Relaxed structures from a DFT study of these cases:
- interstitial H in Mo3Al (Pm-3n)
- a neutral Al vacancy in Mo3Al (Pm-3n)
- H trapped at a vacancy of Al in Mo3Al (Pm-3n)
- a neutral Mo vacancy in Mo3Al (Pm-3n)
- H trapped at a vacancy of Mo in Mo3Al (Pm-3n)
- H migration by the interstitial mechanism in Mo3Al (Pm-3n)

They can include metastable forms, forms that only their symmetry keeps from distorting, and reference structures, such as a clean host or a free molecule. Many lattices were held, and may come from another functional. Learned potentials proposed many of the starting structures, and made any amorphous part.

A supercell (32 Al, 1 H and 95 Mo atoms), relaxed in r2SCAN:
128
Lattice="9.9002 0 9.9002 0 9.9002 9.9002 -9.9002 -9.9002 0" pbc="T T T"
Al -4.95 -4.949 0
Al 0.055 0 0.056
Al -7.476 -7.465 2.466
Mo -6.196 -4.961 2.475
Mo -3.715 -4.949 2.475
Al -2.478 -2.463 2.474
Mo -1.151 -0.002 2.477
H 2.086 -0.001 3.622
Mo -4.976 -7.416 3.708
Mo -4.942 -2.468 3.711
Mo -0.039 -2.516 3.716
Mo -0.037 2.518 3.717
Mo -7.431 -6.168 4.942
Mo -2.475 -3.714 4.948
Al -4.927 0 4.941
Al 0.052 0.001 4.905
Mo -2.479 -6.189 4.95
Al -4.951 -4.946 4.95
Mo -7.426 -3.704 4.952
Mo 2.502 -1.261 4.97
Mo -2.448 -1.236 4.959
Mo -2.448 1.236 4.957
Mo 2.502 1.263 4.972
Mo -4.956 -7.424 6.186
Mo -4.948 -2.471 6.187
Mo 0.002 -2.47 6.189
Mo 0.002 2.472 6.19
Al -2.475 -7.426 7.424
Mo -3.713 -4.952 7.425
Mo -1.238 -4.952 7.426
Mo 1.237 -4.956 7.427
Mo -6.188 -4.944 7.426
Al -7.425 -2.471 7.424
Al -2.473 -2.477 7.426
Al 2.473 -2.484 7.429
Mo -6.184 0.001 7.418
Mo -3.706 0 7.424
Mo -1.228 0.001 7.41
Mo 1.242 0.001 7.428
Mo 3.712 0 7.427
Mo 6.188 -0.001 7.423
Al -2.473 2.477 7.426
Al 2.474 2.485 7.43
Mo -1.238 4.951 7.427
Mo 1.238 4.956 7.427
Mo 0.003 -7.436 8.665
Mo -4.946 -2.473 8.662
Mo 0.002 -2.478 8.662
Mo 4.95 -2.475 8.662
Mo -4.946 2.473 8.663
Mo 0.002 2.478 8.662
Mo 4.95 2.474 8.661
Mo 0.003 7.437 8.666
Mo -2.475 -6.189 9.902
Mo 2.474 -6.188 9.907
Al 0.001 -4.951 9.901
Mo -2.475 -3.714 9.902
Mo 2.476 -3.715 9.899
Mo -7.389 -1.235 9.87
Mo -2.477 -1.238 9.904
Mo 2.479 -1.236 9.9
Mo 7.449 -1.235 9.893
Al -4.938 0 9.902
Al 0.001 0.001 9.898
Al 4.97 -0.001 9.904
Mo -7.39 1.235 9.871
Mo -2.477 1.238 9.905
Mo 2.48 1.237 9.901
Mo 7.449 1.236 9.894
Mo -2.475 3.713 9.902
Mo 2.476 3.714 9.9
Al 4.95 4.949 9.899
Al 0.001 4.951 9.901
Mo -2.476 6.188 9.901
Mo 2.475 6.188 9.906
Mo -0.031 -7.397 11.146
Mo -4.971 -2.482 11.138
Mo -0.002 -2.471 11.139
Mo 4.958 -2.468 11.137
Mo -4.971 2.481 11.138
Mo -0.003 2.472 11.139
Mo 4.959 2.468 11.137
Mo -0.033 7.397 11.145
Mo -1.239 -4.941 12.375
Mo 1.236 -4.943 12.376
Al -2.492 -2.468 12.375
Al 2.481 -2.473 12.373
Mo -6.256 -0.001 12.354
Mo -3.765 0 12.373
Mo -1.243 0.001 12.372
Mo 1.238 -0.001 12.377
Mo 3.723 0 12.374
Mo 6.247 0.001 12.374
Al -2.494 2.469 12.376
Al 2.481 2.473 12.373
Al 7.424 2.463 12.374
Mo -1.24 4.941 12.375
Mo 1.237 4.941 12.376
Mo 6.185 4.948 12.375
Mo 3.705 4.962 12.374
Al 2.423 7.462 12.366
Mo -0.003 -2.469 13.611
Mo -0.003 2.468 13.611
Mo 4.96 2.468 13.612
Mo 4.925 7.415 13.608
Mo -2.486 -1.237 14.845
Mo 2.478 -1.233 14.847
Al -4.947 0.001 14.84
Mo -2.485 1.237 14.845
Mo 2.478 1.234 14.846
Mo 7.424 3.714 14.848
Mo 2.47 6.168 14.841
Mo 7.42 6.189 14.849
Al -0.003 -4.94 14.853
Al -0.008 0 14.853
Mo 2.474 3.705 14.852
Al -0.003 4.941 14.851
Al 4.949 4.946 14.851
Mo 0 -2.473 16.091
Mo -0.001 2.474 16.091
Mo 4.952 2.472 16.088
Mo 4.943 7.425 16.087
Mo -1.231 0 17.342
Mo 1.237 0 17.322
Al 2.475 2.471 17.325
Mo 3.713 4.944 17.327
Mo 6.188 4.951 17.326
Al 7.426 7.425 17.324
